Relaxed surfaces of BaGa2Sb2 (Pnma)

Miller indices refer to the conventional cell with roughly a = 25.5 Å, b = 4.4 Å, c = 10.3 Å. A slab's termination, or an adsorbate's site, needn't be the most stable one. Unless it was free, the lattice is the bulk crystal's, which may come from another functional.

A (100) slab (8 Ba, 16 Ga and 16 Sb atoms), relaxed in r2SCAN+rVV10 with the first 20 atoms held:
40
Lattice="4.437 0 0 0 10.2619 0 0 0 38.9955" pbc="T T F"
Sb 1.109 7.178 14.289
Ga 3.328 0.322 14.566
Sb 1.109 1.902 14.665
Ba 3.328 4.609 15.219
Ga 3.328 8.181 15.417
Ga 1.109 3.05 17.197
Ba 1.109 9.74 17.395
Sb 3.328 7.033 17.948
Ga 1.109 5.453 18.048
Sb 3.328 2.047 18.324
Ga 3.328 3.298 20.671
Sb 1.109 4.848 20.681
Sb 1.109 10.054 20.91
Ba 3.328 7.387 21.718
Ga 3.328 1.063 21.801
Ga 1.109 9.199 23.584
Ba 1.109 2.875 23.667
Sb 3.328 0.208 24.475
Sb 3.328 5.414 24.704
Ga 1.109 6.964 24.714
Sb 1.109 0.292 7.788
Sb 1.109 5.281 8.084
Ga 3.328 1.553 8.435
Ga 3.328 4.039 9.027
Ba 3.328 8.031 8.973
Ga 1.109 6.177 10.716
Ba 1.109 2.3 11.03
Sb 3.328 4.967 11.692
Ga 1.109 8.402 11.918
Sb 3.328 9.97 11.936
Sb 1.109 8.089 27.157
Ga 3.328 4.684 27.31
Sb 1.109 3.13 27.379
Ba 3.328 0.507 27.894
Ga 3.328 7.045 28.263
Ga 1.109 1.921 29.991
Ga 1.109 9.546 30.1
Ba 1.109 5.311 30.198
Sb 3.328 8.165 30.79
Sb 3.328 2.61 31.298

A (100) slab (8 Ba, 16 Ga and 16 Sb atoms), relaxed in r2SCAN+rVV10:
40
Lattice="4.437 0 0 0 10.2619 0 0 0 39.5594" pbc="T T F"
Ga 1.109 6.071 8.31
Ba 1.109 2.148 8.413
Sb 3.328 4.639 8.452
Sb 3.328 9.834 8.944
Ga 1.109 8.365 9.011
Sb 1.109 7.143 11.409
Ga 3.328 0.262 11.573
Sb 1.109 1.829 11.841
Ba 3.328 4.571 12.181
Ga 3.328 8.151 12.508
Ga 1.109 3.049 14.309
Ba 1.109 9.714 14.5
Sb 3.328 7.011 15.033
Ga 1.109 5.45 15.116
Sb 3.328 2.037 15.418
Ga 3.328 3.299 17.757
Sb 1.109 4.849 17.757
Sb 1.109 10.062 18.001
Ba 3.328 7.39 18.815
Ga 3.328 1.06 18.889
Ba 1.109 2.872 20.745
Ga 1.109 9.202 20.67
Sb 3.328 0.2 21.558
Sb 3.328 5.413 21.803
Ga 1.109 6.963 21.802
Sb 1.109 8.225 24.142
Ga 3.328 4.812 24.444
Sb 1.109 3.251 24.526
Ba 3.328 0.547 25.059
Ga 3.328 7.213 25.25
Ga 1.109 2.111 27.051
Ba 1.109 5.691 27.378
Sb 3.328 8.433 27.718
Ga 1.109 10 27.987
Sb 3.328 3.119 28.15
Ga 3.328 1.897 30.548
Sb 1.109 0.428 30.616
Sb 1.109 5.623 31.108
Ba 3.328 8.114 31.146
Ga 3.328 4.191 31.25

A (011) slab (24 Ba, 48 Ga and 48 Sb atoms), relaxed in r2SCAN+rVV10:
120
Lattice="11.1801 0 0 0 25.5427 0 0 0 27.6067" pbc="T T F"
Sb 7.568 17.316 7.485
Sb 1.978 20.998 7.485
Sb 3.753 1.653 8.51
Sb 9.343 11.118 8.51
Ba 3.076 5.185 8.677
Ba 8.666 7.586 8.677
Sb 4.018 14.603 8.747
Ga 5.619 18.57 8.659
Ga 0.029 19.744 8.659
Sb 9.608 23.711 8.747
Ga 6.609 15.343 8.783
Ga 1.019 22.971 8.783
Ga 5.831 3.171 9.173
Ga 0.241 9.6 9.173
Ga 3.646 17.197 9.337
Ga 9.236 21.117 9.337
Sb 10.814 4.85 9.419
Sb 5.224 7.922 9.419
Ba 0.215 1.169 9.606
Ba 5.805 11.602 9.606
Ba 0.51 13.67 9.653
Ba 6.1 24.644 9.653
Sb 0.966 17.393 9.756
Sb 6.556 20.921 9.756
Ga 6.313 5.493 10.034
Ga 0.723 7.279 10.034
Sb 7.846 2.036 10.574
Sb 2.256 10.736 10.574
Ba 8.729 18.031 10.695
Ba 3.139 20.283 10.695
Sb 8.22 14.444 10.78
Sb 2.63 23.87 10.78
Ga 8.584 4.649 10.973
Ga 2.994 8.123 10.973
Ga 3.55 0.98 11.096
Ga 9.14 11.792 11.096
Ga 4.185 14.695 11.455
Ga 9.775 23.619 11.455
Sb 5.238 17.168 11.729
Sb 10.828 21.146 11.729
Sb 4.495 4.401 11.751
Sb 10.085 8.371 11.751
Ga 5.621 1.964 12.207
Ga 0.031 10.807 12.207
Ga 6.244 13.628 12.406
Ga 0.654 24.686 12.406
Ga 1.27 17.415 12.474
Ga 6.86 20.899 12.474
Sb 1.502 1.815 12.699
Ba 1.191 5.317 12.72
Ba 6.781 7.454 12.72
Sb 7.092 10.956 12.699
Sb 1.821 14.746 12.748
Sb 7.412 23.569 12.748
Ga 3.494 18.259 13.403
Ga 9.084 20.055 13.403
Ba 9.306 1.049 13.687
Sb 9.019 4.764 13.678
Sb 3.429 8.008 13.678
Ba 3.716 11.722 13.687
Ba 9.839 13.82 13.92
Sb 10.127 17.535 13.928
Sb 4.537 20.779 13.928
Ba 4.249 24.494 13.92
Ga 4.472 5.488 14.203
Ga 10.062 7.284 14.203
Sb 6.144 1.974 14.859
Sb 0.554 10.797 14.859
Sb 6.464 14.587 14.908
Ba 6.774 18.088 14.887
Ba 1.184 20.226 14.887
Sb 0.874 23.728 14.908
Ga 6.695 4.644 15.132
Ga 1.105 8.128 15.132
Ga 1.721 0.856 15.201
Ga 7.311 11.915 15.201
Ga 2.344 14.735 15.4
Ga 7.934 23.579 15.4
Sb 2.727 4.397 15.878
Sb 8.317 8.374 15.878
Sb 3.47 17.172 15.856
Sb 9.061 21.142 15.856
Ga 3.78 1.923 16.152
Ga 9.37 10.848 16.152
Ga 4.416 13.751 16.511
Ga 10.006 24.563 16.511
Ga 10.562 17.42 16.634
Ga 4.972 20.894 16.634
Sb 10.925 1.673 16.826
Sb 5.335 11.099 16.826
Ba 10.417 5.26 16.911
Ba 4.827 7.512 16.911
Sb 0.119 14.807 17.033
Sb 5.71 23.507 17.033
Ga 1.653 18.264 17.572
Ga 7.243 20.05 17.572
Sb 6.999 4.621 17.85
Sb 1.409 8.15 17.85
Ba 7.455 0.899 17.954
Ba 1.865 11.872 17.954
Ba 7.751 13.94 18.001
Ba 2.161 24.374 18.001
Sb 8.331 17.621 18.187
Sb 2.741 20.693 18.187
Ga 4.319 4.426 18.269
Ga 9.909 8.346 18.269
Ga 2.134 15.942 18.434
Ga 7.724 22.372 18.434
Ga 1.357 2.571 18.824
Ga 6.947 10.2 18.824
Sb 3.947 1.832 18.86
Ga 2.347 5.799 18.948
Ga 7.937 6.972 18.948
Sb 9.537 10.94 18.86
Ba 4.89 17.957 18.929
Ba 10.48 20.357 18.929
Sb 4.213 14.424 19.097
Sb 9.803 23.89 19.097
Sb 0.398 4.544 20.121
Sb 5.988 8.227 20.121

A (111) slab (24 Ba, 48 Ga and 48 Sb atoms), relaxed in r2SCAN+rVV10 with the first 40 atoms held:
120
Lattice="11.1801 0 0 1.7609 25.8654 0 0 0 27.5699" pbc="T T F"
Ga 6.922 19.214 11.922
Ba 9.857 11.952 12.049
Ga 1.043 6.241 12.174
Ga 11.832 22.967 12.222
Sb 2.627 2.422 12.259
Ga 3.775 0.026 12.379
Sb 11.668 8.88 12.352
Ga 3.538 16.466 12.449
Sb 7.477 21.777 12.573
Ga 9.128 18.224 12.73
Sb 10.182 15.653 12.781
Sb 8.217 6.407 12.894
Sb 12.617 25.554 12.978
Ga 7.313 9.902 13.056
Sb 6.529 12.595 13.142
Sb 4.592 18.894 13.298
Ba 10.568 3.18 13.409
Ba 4.978 5.329 13.752
Ga 9.365 8.647 13.754
Ga 2.43 12.73 13.816
Ba 6.816 16.048 13.818
Ba 4.267 22.639 13.753
Ba 9.288 24.603 13.817
Ba 12.406 18.196 14.161
Sb 7.203 2.482 14.272
Sb 5.266 8.781 14.428
Ga 4.481 11.475 14.514
Sb 12.119 21.688 14.591
Sb 3.578 14.97 14.676
Ga 2.667 3.152 14.84
Sb 1.613 5.724 14.789
Sb 6.078 25.465 14.996
Ga 8.257 4.91 15.121
Sb 11.306 12.497 15.218
Ga 8.02 21.35 15.19
Sb 9.168 18.954 15.311
Ga 1.723 24.275 15.347
Ga 10.751 15.135 15.395
Ba 1.938 9.425 15.521
Ga 4.872 2.162 15.648
Ga 5.36 16.833 8.003
Sb 4.54 3.597 8.095
Ba 11.808 12.745 8.126
Sb 2.344 9.749 8.172
Sb 9.587 22.576 8.531
Sb 12.238 16.385 8.634
Ga 11.166 18.821 8.568
Ga 8.962 19.989 8.622
Sb 1.886 0.065 8.732
Sb 8.448 13.04 8.693
Sb 10.376 6.92 8.776
Ga 1.856 7.306 8.809
Ga 11.945 21.275 8.868
Ga 4.197 1.256 9.031
Ga 9.179 10.565 9.174
Sb 6.469 19.383 9.22
Ba 1.229 3.678 9.27
Ba 6.936 5.83 9.52
Ba 6.086 23.2 9.644
Ga 11.287 9.349 9.667
Ba 8.789 16.603 9.725
Ga 6.382 11.844 9.824
Ba 11.369 25.43 9.781
Ba 3.108 18.872 10.135
Sb 9.046 3.113 10.205
Sb 7.172 9.326 10.352
Sb 5.43 15.846 10.627
Sb 2.647 22.33 10.563
Sb 5.988 0.277 10.837
Ga 4.494 3.77 10.779
Sb 3.396 6.376 10.789
Ga 4.767 13.352 10.888
Ga 10.053 5.527 11.076
Sb 2.082 13.158 11.222
Ga 9.756 22.039 11.198
Ga 3.475 24.994 11.209
Ga 1.346 15.822 11.263
Sb 10.913 19.574 11.28
Ba 3.79 9.98 11.352
Ga 6.763 2.795 11.603
Ga 5.032 18.581 15.967
Ba 8.005 11.396 16.218
Sb 0.882 1.803 16.29
Ga 10.449 5.555 16.307
Sb 9.713 8.219 16.348
Ga 10.08 22.248 16.361
Ga 3.799 25.203 16.372
Ga 1.741 15.849 16.494
Ga 7.028 8.025 16.681
Sb 5.807 21.099 16.733
Sb 8.399 15.001 16.781
Ga 7.301 17.607 16.79
Sb 6.364 5.53 16.943
Sb 10.908 24.912 17.006
Sb 4.623 12.051 17.218
Ba 8.687 2.505 17.435
Sb 2.748 18.263 17.365
Ga 5.413 9.532 17.746
Ba 3.006 4.774 17.845
Ba 2.187 21.812 17.789
Ga 11.687 12.027 17.902
Ba 7.47 24.042 17.926
Ba 4.859 15.547 18.05
Ba 10.566 17.699 18.3
Sb 5.326 1.994 18.35
Ga 2.616 10.811 18.396
Ga 7.597 20.121 18.539
Ga 11.03 0.102 18.702
Ga 9.939 14.071 18.761
Sb 1.419 14.457 18.794
Sb 9.909 21.311 18.838
Ga 2.833 1.388 18.948
Sb 10.736 4.992 18.935
Sb 3.347 8.336 18.877
Ga 0.629 2.555 19.001
Sb 3.969 24.666 19.039
Ba 11.167 8.631 19.444
Sb 9.451 11.628 19.398
Sb 7.255 17.779 19.475
Ga 6.434 4.543 19.567

A (301) slab (16 Ba, 32 Ga and 32 Sb atoms), relaxed in r2SCAN+rVV10 with the first 30 atoms held:
80
Lattice="4.437 0 0 0 40.0024 0 0 0 28.1345" pbc="T T F"
Sb 3.328 0.287 11.631
Ba 3.328 14.681 11.877
Sb 3.328 10.548 12.029
Ga 1.109 12.095 12.156
Sb 3.328 30.87 12.295
Sb 1.109 36.863 12.339
Sb 1.109 6.332 12.381
Sb 1.109 17.297 12.699
Sb 3.328 20.957 12.674
Sb 1.109 27.482 12.845
Ba 1.109 2.724 12.933
Ga 3.328 25.991 13.073
Ba 1.109 33.438 13.377
Ba 1.109 23.528 13.599
Ga 3.328 18.496 13.682
Ba 3.328 8.062 14.535
Ga 1.109 13.094 14.453
Ba 3.328 38.154 14.758
Ga 1.109 5.599 15.062
Ba 3.328 28.866 15.201
Sb 3.328 4.108 15.289
Sb 3.328 14.293 15.435
Sb 1.109 10.633 15.46
Sb 1.109 0.72 15.839
Sb 3.328 25.258 15.754
Sb 3.328 34.729 15.796
Ga 3.328 19.495 15.979
Sb 1.109 21.042 16.105
Ba 1.109 16.909 16.258
Sb 1.109 31.303 16.504
Ba 3.328 39.889 8.161
Ga 1.109 37.563 8.393
Ga 1.109 5.158 8.47
Sb 3.328 36.079 8.469
Ba 3.328 30.172 8.58
Sb 1.109 2.605 8.755
Sb 3.328 6.527 8.775
Ba 3.328 20.811 8.883
Sb 3.328 17.405 9.05
Sb 3.328 26.805 9.122
Sb 1.109 32.768 9.163
Sb 1.109 13.129 9.45
Ga 3.328 11.643 9.46
Ba 1.109 9.145 9.85
Sb 1.109 23.343 9.944
Ga 1.109 18.352 10.223
Ga 1.109 27.923 10.23
Ga 3.328 2.73 10.333
Ga 3.328 33.268 10.667
Ga 1.109 38.972 10.674
Ga 3.328 24.685 10.802
Ga 1.109 30.43 10.86
Ga 3.328 5.202 11.234
Ga 1.109 20.803 11.2
Ga 3.328 35.777 11.157
Ga 3.328 10.787 16.935
Ga 1.109 26.388 16.9
Ga 1.109 35.816 16.978
Ga 3.328 1.16 17.275
Ga 1.109 6.905 17.333
Ga 3.328 32.62 17.461
Ga 1.109 38.325 17.468
Ga 1.109 28.86 17.802
Ga 3.328 3.667 17.905
Ga 3.328 13.238 17.911
Sb 3.328 8.247 18.19
Ba 3.328 22.445 18.285
Sb 3.328 18.461 18.685
Ga 1.109 19.947 18.674
Sb 1.109 4.785 19.012
Sb 3.328 38.825 18.972
Sb 1.109 14.185 19.085
Ba 1.109 10.779 19.252
Sb 1.109 25.063 19.359
Sb 3.328 28.985 19.38
Ba 1.109 1.418 19.554
Ga 3.328 26.432 19.664
Ga 3.328 34.03 19.742
Sb 1.109 35.513 19.665
Ba 1.109 31.704 19.973

A (301) slab (16 Ba, 32 Ga and 32 Sb atoms), relaxed in r2SCAN+rVV10 with the first 30 atoms held:
80
Lattice="4.437 0 0 0 40.0024 0 0 0 28.1345" pbc="T T F"
Sb 3.328 0.287 11.631
Ba 3.328 14.681 11.877
Sb 3.328 10.548 12.029
Ga 1.109 12.095 12.156
Sb 3.328 30.87 12.295
Sb 1.109 36.863 12.339
Sb 1.109 6.332 12.381
Sb 1.109 17.297 12.699
Sb 3.328 20.957 12.674
Sb 1.109 27.482 12.845
Ba 1.109 2.724 12.933
Ga 3.328 25.991 13.073
Ba 1.109 33.438 13.377
Ba 1.109 23.528 13.599
Ga 3.328 18.496 13.682
Ba 3.328 8.062 14.535
Ga 1.109 13.094 14.453
Ba 3.328 38.154 14.758
Ga 1.109 5.599 15.062
Ba 3.328 28.866 15.201
Sb 3.328 4.108 15.289
Sb 3.328 14.293 15.435
Sb 1.109 10.633 15.46
Sb 1.109 0.72 15.839
Sb 3.328 25.258 15.754
Sb 3.328 34.729 15.796
Ga 3.328 19.495 15.979
Sb 1.109 21.042 16.105
Ba 1.109 16.909 16.258
Sb 1.109 31.303 16.504
Ba 3.328 39.896 8.157
Ga 1.109 37.576 8.402
Ga 1.109 5.166 8.463
Sb 3.328 36.092 8.474
Ba 3.328 30.163 8.568
Sb 1.109 2.611 8.746
Sb 3.328 6.534 8.792
Ba 3.328 20.827 8.874
Sb 3.328 17.423 9.073
Sb 3.328 26.803 9.114
Sb 1.109 32.757 9.147
Ga 3.328 11.632 9.359
Sb 1.109 13.166 9.52
Ba 1.109 9.206 9.826
Sb 1.109 23.355 9.93
Ga 1.109 18.385 10.236
Ga 1.109 27.921 10.228
Ga 3.328 2.732 10.332
Ga 3.328 33.267 10.653
Ga 1.109 38.969 10.677
Ga 3.328 24.691 10.8
Ga 1.109 30.423 10.853
Ga 3.328 5.199 11.239
Ga 1.109 20.836 11.196
Ga 3.328 35.77 11.16
Ga 3.328 10.754 16.938
Ga 1.109 26.391 16.896
Ga 1.109 35.822 16.975
Ga 3.328 1.167 17.281
Ga 1.109 6.899 17.334
Ga 3.328 32.623 17.457
Ga 1.109 38.325 17.481
Ga 1.109 28.858 17.803
Ga 3.328 3.669 17.907
Ga 3.328 13.205 17.898
Sb 3.328 8.235 18.205
Ba 3.328 22.384 18.308
Sb 3.328 18.424 18.615
Ga 1.109 19.958 18.775
Sb 1.109 4.787 19.021
Sb 3.328 38.835 18.987
Sb 1.109 14.167 19.062
Ba 1.109 10.763 19.26
Sb 1.109 25.056 19.342
Sb 3.328 28.979 19.388
Ba 1.109 1.427 19.566
Ga 3.328 26.424 19.671
Ga 3.328 34.016 19.732
Sb 1.109 35.5 19.661
Ba 1.109 31.697 19.977
